Relaxed surfaces of CoMoGe (F-43m)

Miller indices refer to the conventional cell with roughly a = 5.7 Å. A slab's termination, or an adsorbate's site, needn't be the most stable one. Unless it was free, the lattice is the bulk crystal's, which may come from another functional.

A (111) slab (4 Co, 4 Ge and 4 Mo atoms, net moment 2.8 μB), relaxed in r2SCAN with the first 6 atoms held:
12
Lattice="3.9598 0 0 -1.9799 3.4292 0 0 0 25.8959" pbc="T T F"
Mo 0 2.286 10.523
Co 1.98 1.143 11.331
Ge 0 0 12.14
Mo 1.98 1.143 13.756
Co 0 0 14.565
Ge 0 2.286 15.373
Mo 0 0 7.405
Co 0 2.286 8.182
Ge 1.98 1.143 8.89
Mo 0 0 16.995
Co 0 2.286 17.71
Ge 1.98 1.143 18.49

A (110) slab (6 Co, 6 Ge and 6 Mo atoms, net moment 1.9 μB), relaxed in r2SCAN:
18
Lattice="3.9598 0 0 0 5.5999 0 0 0 24.4794" pbc="T T F"
Ge 0 2.676 7.141
Mo 0 5.558 7.344
Co 1.98 4.2 7.468
Mo 1.98 2.795 9.227
Ge 1.98 0.03 9.266
Co 0 1.412 9.36
Ge 0 2.852 11.243
Mo 0 0.027 11.253
Co 1.98 4.25 11.269
Ge 1.98 0.052 13.236
Co 0 1.45 13.211
Mo 1.98 2.827 13.227
Co 1.98 4.212 15.119
Ge 0 2.83 15.213
Mo 0 5.595 15.252
Co 0 1.4 17.012
Mo 1.98 2.758 17.136
Ge 1.98 5.476 17.338

A (331) slab (8 Co, 8 Ge and 8 Mo atoms, net moment 3.5 μB), relaxed in r2SCAN with the first 10 atoms held:
24
Lattice="3.9598 0 0 1.9799 8.6301 0 0 0 24.2154" pbc="T T F"
Co 1.98 4.996 10.181
Ge 3.96 3.634 10.502
Mo 3.96 0.908 11.144
Co 3.96 8.176 11.465
Ge 1.98 6.813 11.787
Mo 1.98 4.088 12.429
Co 3.96 2.725 12.75
Ge 1.98 1.363 13.071
Mo 3.96 7.267 13.714
Co 1.98 5.905 14.035
Mo 1.98 8.486 7.479
Ge 1.98 5.749 7.769
Co 3.96 7.253 7.81
Mo 1.98 3.218 8.528
Co 3.96 1.835 8.951
Ge 1.98 0.498 9.201
Mo 3.96 6.307 9.83
Ge 3.96 4.557 14.358
Mo 3.96 1.715 15.043
Co 1.98 0.443 15.232
Ge 1.98 7.644 15.789
Mo 1.98 5.042 16.291
Co 3.96 3.628 16.432
Ge 1.98 2.393 16.755

A (311) slab (14 Co, 14 Ge and 14 Mo atoms, net moment 4.6 μB), relaxed in r2SCAN with the first 14 atoms held:
42
Lattice="6.8585 0 0 2.2862 7.5824 0 0 0 25.977" pbc="T T F"
Ge 3.429 3.102 11.511
Ge 4.572 6.893 11.511
Co 0 0 11.933
Co 1.143 3.791 11.933
Mo 4.572 0.689 12.355
Mo 5.715 4.48 12.355
Ge 6.859 2.068 13.2
Ge 8.002 5.859 13.2
Co 4.572 2.757 13.622
Co 5.715 6.548 13.622
Mo 2.286 3.447 14.044
Mo 3.429 7.238 14.044
Ge 3.429 1.034 14.888
Ge 4.572 4.825 14.888
Ge 4.28 4.892 7.473
Mo 1.969 3.955 7.992
Mo 2.92 7.017 8.038
Ge 2.364 1.416 8.073
Co 7.438 5.996 8.086
Co 6.911 2.051 8.704
Mo 4.506 2.819 9.017
Mo 5.385 6.639 8.986
Ge 5.638 0.304 9.731
Ge 6.907 4.18 9.763
Mo 2.531 5.438 9.836
Co 3.431 1.054 10.353
Co 4.734 4.749 10.365
Mo 1.134 1.716 10.614
Co 1.145 1.722 15.264
Co 2.295 5.512 15.278
Mo 5.755 2.402 15.761
Mo 6.9 6.19 15.763
Ge 1.155 3.788 16.649
Ge 2.295 7.579 16.65
Co 4.596 0.683 16.864
Co 5.741 4.472 16.865
Mo 2.354 1.357 17.408
Mo 3.499 5.149 17.414
Ge 4.631 2.738 18.215
Ge 5.774 6.532 18.216
Co 2.453 3.394 18.54
Co 3.596 7.189 18.541

A (211) slab (18 Co, 18 Ge and 18 Mo atoms, net moment 8.4 μB), relaxed in r2SCAN with the first 24 atoms held:
54
Lattice="7.9195 0 0 3.9598 9.6994 0 0 0 24.8677" pbc="T T F"
Mo 1.98 0 10.719
Mo 5.94 0 10.719
Ge 1.98 4.85 10.719
Ge 5.94 4.85 10.719
Co 5.94 7.275 10.719
Co 9.899 7.275 10.719
Co 3.96 0.808 11.862
Co 7.92 0.808 11.862
Mo 3.96 3.233 11.862
Mo 7.92 3.233 11.862
Ge 3.96 8.083 11.862
Ge 7.92 8.083 11.862
Ge 1.98 1.617 13.005
Ge 5.94 1.617 13.005
Co 1.98 4.041 13.005
Co 5.94 4.041 13.005
Mo 5.94 6.466 13.005
Mo 9.899 6.466 13.005
Mo 0 0 14.148
Mo 3.96 0 14.148
Ge 3.96 4.85 14.148
Ge 7.92 4.85 14.148
Co 3.96 7.275 14.148
Co 7.92 7.275 14.148
Ge 5.94 6.687 7.657
Mo 5.94 4.292 8.276
Ge 9.899 7.813 8.3
Co 1.98 1.062 8.531
Mo 1.98 3.277 8.549
Co 5.94 0.428 8.613
Mo 4.595 8.667 8.653
Mo 7.284 8.667 8.653
Ge 4.082 1.64 9.393
Ge 7.798 1.64 9.393
Mo 3.943 6.393 9.419
Mo 7.936 6.393 9.419
Co 3.956 3.982 9.673
Co 7.924 3.982 9.673
Co 1.98 0.838 15.197
Co 5.94 0.837 15.192
Mo 1.98 3.224 15.319
Mo 5.94 3.225 15.321
Ge 5.94 8.133 15.368
Ge 9.899 8.131 15.366
Ge 3.96 1.622 16.309
Ge 7.919 1.622 16.309
Co 3.961 3.992 16.334
Co 7.919 3.992 16.334
Mo 3.96 6.414 16.436
Mo 7.919 6.414 16.436
Ge 1.98 4.803 17.526
Ge 5.94 4.803 17.528
Co 5.94 7.103 17.458
Co 9.899 7.103 17.458

A (100) slab (8 Co, 8 Ge and 8 Mo atoms, net moment 0.2 μB), relaxed in r2SCAN with the first 12 atoms held:
24
Lattice="5.5999 0 0 0 5.5999 0 0 0 24.3799" pbc="T T F"
Ge 0 0 10.09
Mo 2.8 0 10.09
Mo 0 2.8 10.09
Ge 2.8 2.8 10.09
Co 1.4 1.4 11.49
Co 4.2 4.2 11.49
Mo 0 0 12.89
Ge 2.8 0 12.89
Ge 0 2.8 12.89
Mo 2.8 2.8 12.89
Co 4.2 1.4 14.29
Co 1.4 4.2 14.29
Ge 5.232 3.168 7.397
Ge 3.168 5.232 7.397
Mo 0.635 0.635 7.49
Mo 2.165 2.165 7.49
Co 4.2 1.4 8.826
Co 1.4 4.2 8.826
Mo 2.797 0.003 15.686
Mo 0.003 2.797 15.686
Ge 2.801 2.801 15.741
Ge 5.599 5.599 15.741
Co 1.4 1.4 16.964
Co 4.2 4.2 16.96

A (210) slab (18 Co, 18 Ge and 18 Mo atoms, net moment 2.2 μB), relaxed in r2SCAN:
54
Lattice="5.5999 0 0 0 12.5219 0 0 0 25.8497" pbc="T T F"
Ge 5.195 6.394 7.504
Co 4.269 4.37 8.086
Co 1.385 10.427 8.053
Mo 1.521 0.398 8.22
Ge 0.001 2.495 8.382
Ge 2.866 8.635 8.475
Mo 5.556 8.649 8.531
Mo 2.794 2.48 8.623
Co 4.169 0.663 9.267
Co 1.276 6.913 9.348
Ge 2.74 5.061 9.716
Ge 5.526 11.242 9.716
Mo 5.565 4.978 9.786
Mo 2.755 11.236 9.761
Co 1.366 3.143 10.496
Co 4.179 9.36 10.509
Mo 5.585 1.237 10.986
Mo 2.739 7.506 11.033
Ge 2.748 1.225 11.057
Ge 5.507 7.495 11.1
Co 4.114 5.618 11.707
Co 1.318 11.885 11.707
Ge 5.511 3.732 12.313
Mo 2.727 3.774 12.288
Ge 2.722 10.009 12.299
Mo 5.537 10.037 12.284
Co 4.12 1.878 12.925
Co 1.329 8.139 12.925
Ge 5.511 0.025 13.536
Mo 5.537 6.242 13.565
Ge 2.722 6.27 13.551
Mo 2.727 12.505 13.561
Co 1.318 4.393 14.143
Co 4.114 10.661 14.143
Ge 5.507 8.783 14.75
Ge 2.748 2.532 14.793
Mo 2.739 8.772 14.817
Mo 5.585 2.519 14.863
Co 4.179 6.918 15.341
Co 1.366 0.614 15.353
Mo 2.755 5.042 16.088
Ge 5.526 5.036 16.133
Ge 2.74 11.218 16.134
Mo 5.565 11.3 16.064
Co 1.276 9.366 16.502
Co 4.169 3.093 16.582
Mo 2.794 1.276 17.227
Mo 5.556 7.629 17.319
Ge 2.866 7.644 17.375
Ge 0.001 1.261 17.468
Mo 1.521 3.358 17.629
Co 1.385 5.852 17.797
Co 4.269 11.909 17.763
Ge 5.195 9.884 18.346
